Relaxed structures from a DFT study of interstitial Ar in GaAlAs2 (P-4m2)

They can include metastable forms and reference structures, such as a clean host or a free molecule. Learned potentials proposed many of the starting structures, and made any amorphous part.

A periodic cell (Al12ArAs24Ga12), relaxed in r2SCAN:
49
Lattice="-4.0142 -8.0284 -5.6691 4.0142 -8.0284 5.6691 -8.0284 4.0142 5.6691" pbc="T T T"
Al -6.034 -6.013 -2.869
Al -2.003 -10.104 -2.771
Al -2.004 -5.91 -2.777
As -5.989 -8.018 -1.454
As -5.914 -3.989 -1.506
As -2.031 -12.078 -1.399
As -1.99 -3.936 -1.402
As -1.998 -8.002 -1.307
Ga -7.87 -4 -0.111
Ga -0.016 -11.998 -0.022
Ga -7.982 -8.035 -0.027
Ga -4.017 -8.001 0.035
Ga -3.988 -3.986 0.014
As -0.061 -13.969 1.381
As -4.017 -10.025 1.413
As 0.004 -10.013 1.392
As -7.937 -6.078 1.406
As -3.998 -5.987 1.429
As 0.009 -5.991 1.411
Ar -10.026 -4 1.443
As -0.067 -2.06 1.405
As -4.015 -1.977 1.409
As -7.945 -1.918 1.404
Al -6.027 -10.016 2.801
Al -1.996 -9.995 2.795
Al -5.986 -6.018 2.849
Al -1.989 -5.987 2.824
Al -5.991 -1.96 2.84
Al -2.026 -2.013 2.828
As -6.024 -12.041 4.13
As 1.903 -8.011 4.15
As -6.022 -8.026 4.242
As -2.019 -8.001 4.207
As -6.029 -3.987 4.23
As -2.027 -4.001 4.249
As -6 0.031 4.249
Ga 3.868 -8.023 5.538
Ga -4.003 -7.989 5.645
Ga -0.037 -8.011 5.649
Ga -8.005 -3.982 5.695
Ga -4.035 -3.997 5.66
Ga -0.032 -4.006 5.675
Ga -8.011 -0.005 5.657
As -4.031 -6.002 7.062
As -0.016 -6.021 7.072
As -4.015 -1.996 7.067
Al -6.031 -6.012 8.46
Al -2.024 -6.027 8.457
Al -6.021 -1.973 8.465

A periodic cell (Al24ArAs48Ga24), relaxed in r2SCAN:
97
Lattice="8.0284 0 -11.3381 4.0142 12.0426 -5.6691 8.0284 4.0142 11.3381" pbc="T T T"
As 10.032 8.013 -12.756
As 10.062 12.038 -12.766
As 14.056 12.035 -12.643
Ga 8.052 12.039 -11.354
Ga 12.033 8.021 -11.332
Ga 12.041 12.038 -11.292
As 7.959 2.08 -9.926
As 8.025 6.036 -9.918
As 12.048 6.029 -9.914
As 8.039 10.033 -9.937
As 12.053 10.015 -9.914
As 16.064 14.05 -9.918
Al 6.026 6.03 -8.5
Al 10.039 6.039 -8.523
Al 10.046 10.009 -8.534
Al 14.062 10.029 -8.508
Al 10.043 2.108 -8.428
As 6.029 12.04 -7.189
As 10.16 12.041 -7.177
As 6.021 4.025 -7.087
As 6.029 8.033 -7.09
As 10.047 8.028 -7.109
As 14.056 8.03 -7.097
As 14.083 12.04 -7.101
As 10.044 4.089 -7.046
Ga 8.2 12.039 -5.78
Ga 4.022 4.008 -5.671
Ga 8.019 4.015 -5.662
Ga 12.067 4.024 -5.652
Ga 8.055 7.989 -5.686
Ga 12.047 8.037 -5.687
Ga 12.095 12.044 -5.668
Ga 16.081 12.039 -5.675
As 4.026 2.003 -4.266
As 4.015 6 -4.25
As 12.039 6.042 -4.256
As 3.946 9.956 -4.262
As 8.111 9.954 -4.259
As 12.07 10.037 -4.258
As 16.076 10.036 -4.251
As 16.052 14.045 -4.253
As 8.036 2.02 -4.245
As 8.033 6.009 -4.246
Ar 6.03 12.039 -4.218
As 12.064 14.046 -4.25
Al 6.03 2.03 -2.862
Al 6.026 5.999 -2.852
Al 14.043 6.055 -2.862
Al 10.044 2.008 -2.837
Al 2.018 6.007 -2.829
Al 10.038 6.022 -2.835
Al 6.028 9.925 -2.762
Al 10.077 10.01 -2.834
Al 14.067 10.046 -2.847
Al 14.059 14.047 -2.834
Al 18.043 14.027 -2.829
As 13.938 4.02 -1.502
As 2.01 4.006 -1.417
As 6.027 4.012 -1.435
As 10.015 4.014 -1.428
As 6.03 7.948 -1.375
As 10.052 8.017 -1.409
As 14.044 8.046 -1.437
As 10.026 12.035 -1.436
As 14.051 12.042 -1.424
Ga 15.904 4.014 -0.113
Ga 4.035 4.048 -0.014
Ga 8.019 4.008 -0.002
Ga 12 4.012 0.007
Ga 8.052 8.007 0.019
Ga 12.054 8.019 0.008
Ga 16.038 8.063 -0.013
Ga 8.046 12.027 0.039
Ga 12.031 12.029 -0.019
Ga 16.058 12.041 -0.004
As 4.096 2.081 1.411
As 8.032 6.003 1.432
As 12.029 6.013 1.427
As 8.048 10.011 1.434
As 12.054 10.031 1.417
As 12.044 14.034 1.403
Al 6.058 2.025 2.842
Al 6.024 6.02 2.837
Al 10.032 6.01 2.844
Al 14.025 6.036 2.843
Al 10.052 10.014 2.832
Al 10.038 14.029 2.809
Al 14.056 14.036 2.798
As 10.041 12.028 4.225
As 6.04 4.023 4.261
As 10.047 4.007 4.253
As 10.043 8.019 4.251
Ga 8.043 4.017 5.678
Ga 8.03 8.035 5.661
Ga 12.032 12.003 5.652
As 8.03 6.034 7.081
Al 10.044 6.033 8.471

A periodic cell (Al12ArAs24Ga12), relaxed in HSE06:
49
Lattice="-4.0142 -8.0284 -5.6691 4.0142 -8.0284 5.6691 -8.0284 4.0142 5.6691" pbc="T T T"
Al -6.035 -6.015 -2.875
Al -2.002 -10.107 -2.767
Al -2.003 -5.905 -2.778
As -5.985 -8.019 -1.458
As -5.905 -3.99 -1.514
As -2.025 -12.085 -1.393
As -1.989 -3.933 -1.396
As -1.995 -7.997 -1.322
Ga -7.864 -4.002 -0.117
Ga -0.01 -12.005 -0.012
Ga -7.981 -8.025 -0.028
Ga -4.013 -8.002 0.029
Ga -3.987 -3.984 0.021
As -0.054 -13.987 1.384
As -4.021 -10.02 1.418
As 0.005 -10.01 1.393
As -7.947 -6.066 1.408
As -4.004 -5.991 1.429
As 0.009 -5.989 1.409
Ar -10.025 -4.002 1.443
As -4.016 -1.978 1.423
As -0.056 -2.043 1.404
As -7.954 -1.932 1.399
Al -6.031 -10.023 2.805
Al -1.995 -9.992 2.794
Al -5.993 -6.021 2.85
Al -1.992 -5.986 2.82
Al -6.002 -1.954 2.841
Al -2.016 -2.015 2.828
As -6.02 -12.04 4.149
As 1.893 -8.011 4.144
As -6.025 -8.033 4.24
As -2.024 -7.996 4.208
As -6.032 -3.986 4.222
As -2.026 -4.003 4.252
As -5.999 0.038 4.251
Ga 3.865 -8.022 5.532
Ga -4.01 -7.995 5.646
Ga -0.043 -8.019 5.652
Ga -8.005 -3.981 5.692
Ga -4.038 -4.001 5.658
Ga -0.028 -4.002 5.68
Ga -8.008 0.005 5.661
As -4.027 -6.006 7.061
As -0.022 -6.022 7.07
As -4.011 -1.992 7.058
Al -6.029 -6.016 8.458
Al -2.025 -6.019 8.463
Al -6.016 -1.973 8.459

A periodic cell (Al12ArAs24Ga12), relaxed in DD-RSH-CAM:
49
Lattice="-4.0142 -8.0284 -5.6691 4.0142 -8.0284 5.6691 -8.0284 4.0142 5.6691" pbc="T T T"
Al -6.038 -6.016 -2.875
Al -2.004 -10.105 -2.768
Al -2.001 -5.908 -2.78
As -5.982 -8.019 -1.463
As -5.907 -3.99 -1.521
As -2.024 -12.084 -1.398
As -1.988 -3.934 -1.401
As -1.997 -7.997 -1.328
Ga -7.865 -4.004 -0.115
Ga -0.009 -12.008 -0.011
Ga -7.981 -8.022 -0.029
Ga -4.013 -8.004 0.031
Ga -3.988 -3.983 0.02
As -0.054 -13.992 1.392
As -4.021 -10.022 1.427
As 0.005 -10.009 1.394
As -7.947 -6.065 1.417
As -4.004 -5.989 1.432
As 0.009 -5.99 1.417
Ar -10.025 -4.002 1.437
As -4.016 -1.98 1.431
As -0.056 -2.039 1.407
As -7.955 -1.933 1.402
Al -6.033 -10.025 2.806
Al -1.994 -9.991 2.794
Al -1.993 -5.986 2.82
Al -6.003 -1.954 2.842
Al -2.015 -2.015 2.828
Al -5.991 -6.021 2.851
As -6.018 -12.04 4.147
As 1.892 -8.011 4.137
As -6.027 -8.034 4.235
As -2.022 -7.997 4.203
As -6.03 -3.986 4.217
As -2.029 -4.003 4.247
As -5.999 0.04 4.246
Ga 3.865 -8.02 5.532
Ga -4.011 -7.995 5.644
Ga -0.041 -8.021 5.654
Ga -8.004 -3.978 5.69
Ga -4.039 -4.003 5.66
Ga -0.029 -4 5.678
Ga -8.007 0.005 5.662
As -4.027 -6.009 7.069
As -0.022 -6.02 7.072
As -4.011 -1.99 7.06
Al -6.031 -6.017 8.458
Al -2.023 -6.018 8.464
Al -6.013 -1.972 8.458
